Relaxed structures: P63/mmc YSF(10-10) on Fd-3m Si(110)

1 cell of YSF(10-10) on 3 of Si(110), with [1-210] along [1-10]; the film is strained by −2.5% and −4.6% in the plane and +3.5% along its normal. The learned potential PET-MAD placed the film on the substrate, for up to three pairs of terminations. DFT then relaxed up to 6 Å on each side of the interface, with the rest of the substrate held and the rest of the film rigid, and the same atoms of each slab alone.

The interface (24 F, 6 H, 24 S, 72 Si and 24 Y atoms), relaxed in r2SCAN+rVV10:
150
Lattice="3.8403 0 0 0 16.293 0 0 0 60.48" pbc="T T F"
H 0.008 2.223 7.423
H 1.932 4.58 7.423
H 0.008 7.654 7.423
H 1.932 10.011 7.423
H 0.008 13.085 7.423
H 1.932 15.443 7.423
Si 1.927 0.02 8.639
Si 0.008 1.355 8.64
Si 1.927 5.451 8.639
Si 0.008 6.786 8.64
Si 1.927 10.882 8.639
Si 0.008 12.217 8.64
Si 0.006 2.723 10.54
Si 1.927 4.077 10.538
Si 0.006 8.154 10.54
Si 1.927 9.508 10.538
Si 0.006 13.585 10.54
Si 1.927 14.939 10.538
Si 1.922 0.004 12.453
Si 0.004 1.359 12.452
Si 1.922 5.435 12.453
Si 0.004 6.79 12.452
Si 1.922 10.866 12.453
Si 0.004 12.221 12.452
Si 0 2.716 14.367
Si 1.92 4.073 14.367
Si 0 8.146 14.367
Si 1.92 9.504 14.367
Si 0 13.578 14.367
Si 1.92 14.935 14.367
Si 1.92 0 16.287
Si 0 1.358 16.287
Si 1.92 5.431 16.287
Si 0 6.789 16.287
Si 1.92 10.862 16.287
Si 0 12.22 16.287
Si 0 2.716 18.207
Si 1.92 4.073 18.207
Si 0 8.146 18.207
Si 1.92 9.504 18.207
Si 0 13.578 18.207
Si 1.92 14.935 18.207
Si 1.92 0 20.127
Si 0 1.358 20.127
Si 1.92 5.431 20.127
Si 0 6.789 20.127
Si 1.92 10.862 20.127
Si 0 12.22 20.127
Si 0 2.716 22.047
Si 1.92 4.073 22.047
Si 0 8.146 22.047
Si 1.92 9.504 22.047
Si 0 13.578 22.047
Si 1.92 14.935 22.047
Si 1.92 0 23.967
Si 0 1.358 23.967
Si 1.92 5.431 23.967
Si 0 6.789 23.967
Si 1.92 10.862 23.967
Si 0 12.22 23.967
Si 3.839 2.797 25.866
Si 1.919 4.154 25.94
Si 3.839 8.121 25.878
Si 1.919 9.47 25.911
Si 3.839 13.528 25.933
Si 1.919 14.902 25.854
Si 1.918 0.155 27.624
Si 3.838 1.467 27.799
Si 3.838 12.006 27.767
Si 1.918 5.509 27.897
Si 3.838 6.871 27.858
Si 1.918 10.65 27.96
Si 1.915 14.8 29.174
Si 3.835 13.556 29.458
Si 3.837 8.404 29.609
Si 3.837 2.93 29.653
Si 1.917 4.306 29.924
Si 1.917 9.586 30.126
F 1.913 15.754 30.758
S 3.833 12.776 31.604
S 3.834 1.811 31.651
Y 3.833 15.437 32.067
Y 1.913 3.433 32.744
Y 1.912 11.206 32.699
F 1.911 7.542 33.081
F 1.912 15.096 33.088
S 3.833 4.735 34.037
Y 3.832 7.409 34.234
S 3.832 10.054 34.158
F 3.832 15.991 34.208
S 1.912 12.872 35.071
S 1.911 1.964 35.215
Y 1.912 15.538 35.419
F 1.911 6.939 35.45
Y 3.831 3.407 36.439
Y 3.832 11.571 36.435
F 3.832 7.905 36.48
F 3.832 15.198 36.486
S 1.911 4.835 37.734
Y 1.911 7.511 37.695
S 1.912 10.187 37.733
F 1.912 15.664 37.693
S 3.833 2.041 38.835
S 3.83 12.982 38.834
F 3.832 7.506 38.878
Y 3.832 15.658 38.877
Y 1.911 3.438 40.088
F 1.912 7.516 40.118
Y 1.912 11.584 40.087
F 1.912 15.652 40.061
S 3.831 4.835 41.341
Y 3.832 7.511 41.302
S 3.832 10.187 41.341
F 3.832 15.664 41.301
S 1.913 2.041 42.442
S 1.91 12.982 42.441
F 1.912 7.506 42.486
Y 1.911 15.658 42.485
Y 3.831 3.438 43.696
F 3.832 7.516 43.726
Y 3.832 11.584 43.694
F 3.832 15.652 43.668
S 1.911 4.835 44.949
Y 1.911 7.511 44.91
S 1.912 10.187 44.948
F 1.912 15.664 44.908
S 3.833 2.041 46.05
S 3.83 12.982 46.049
F 3.832 7.506 46.093
Y 3.832 15.658 46.092
Y 1.913 3.377 47.324
Y 1.913 11.689 47.332
F 1.913 15.256 47.331
F 1.913 7.553 47.429
S 3.833 4.93 48.268
F 3.834 16.276 48.343
Y 3.832 7.548 48.529
S 3.833 10.221 48.488
Y 1.912 15.855 49.57
S 1.915 13.094 49.74
S 1.914 2.294 49.848
F 1.912 7.897 49.845
F 3.834 6.582 50.718
F 3.833 15.721 50.747
Y 3.833 4.093 50.838
Y 3.836 11.452 50.84
Y 1.912 7.422 52.049
S 1.918 10.226 52.122
S 1.913 4.77 52.479
F 3.833 7.64 53.065

The strained slab of P63/mmc YSF(10-10) alone (24 F, 24 S and 24 Y atoms), relaxed in r2SCAN+rVV10:
72
Lattice="3.8403 0 0 0 16.293 0 0 0 35.84" pbc="T T F"
F 1.907 15.8 6.768
S 3.827 12.926 7.333
S 3.828 2.071 7.72
Y 3.827 15.582 7.782
Y 1.908 3.333 8.967
Y 1.907 12.251 8.974
F 1.907 7.579 9.09
F 1.906 14.755 9.096
S 3.827 10.456 9.974
F 3.827 16.04 9.989
S 3.828 4.962 10.08
Y 3.827 7.728 10.252
S 1.907 2.091 11.317
Y 1.907 15.716 11.306
F 1.907 8.141 11.48
S 1.907 13.096 11.545
F 3.827 15.715 12.398
Y 3.827 3.561 12.477
F 3.827 7.133 12.488
Y 3.827 11.537 12.481
Y 1.907 7.529 13.724
F 1.907 15.681 13.722
S 1.906 4.852 13.763
S 1.907 10.204 13.762
S 3.828 2.058 14.864
F 3.827 7.524 14.907
S 3.826 12.999 14.862
Y 3.827 15.675 14.906
Y 1.906 3.455 16.117
F 1.907 7.533 16.147
Y 1.907 11.602 16.116
F 1.907 15.669 16.09
Y 3.827 7.529 17.331
F 3.827 15.681 17.329
S 3.826 4.852 17.37
S 3.827 10.204 17.369
S 1.908 2.058 18.471
F 1.907 7.524 18.515
S 1.906 12.999 18.47
Y 1.907 15.675 18.514
Y 3.826 3.455 19.724
Y 3.827 11.602 19.723
F 3.827 15.669 19.697
F 3.827 7.533 19.755
Y 1.907 7.529 20.939
F 1.907 15.681 20.937
S 1.906 4.852 20.978
S 1.907 10.204 20.977
S 3.828 2.058 22.079
F 3.827 7.524 22.122
S 3.826 12.999 22.077
Y 3.827 15.675 22.121
Y 1.908 3.394 23.353
Y 1.908 11.706 23.361
F 1.908 15.274 23.359
F 1.908 7.57 23.458
S 3.828 4.947 24.297
F 3.829 0 24.372
S 3.828 10.239 24.517
Y 3.827 7.566 24.558
Y 1.907 15.872 25.599
S 1.91 13.111 25.769
S 1.91 2.312 25.877
F 1.907 7.914 25.874
F 3.83 6.599 26.747
F 3.828 15.738 26.776
Y 3.828 4.11 26.867
Y 3.831 11.469 26.869
Y 1.907 7.439 28.078
S 1.913 10.244 28.151
S 1.908 4.787 28.508
F 3.829 7.657 29.093
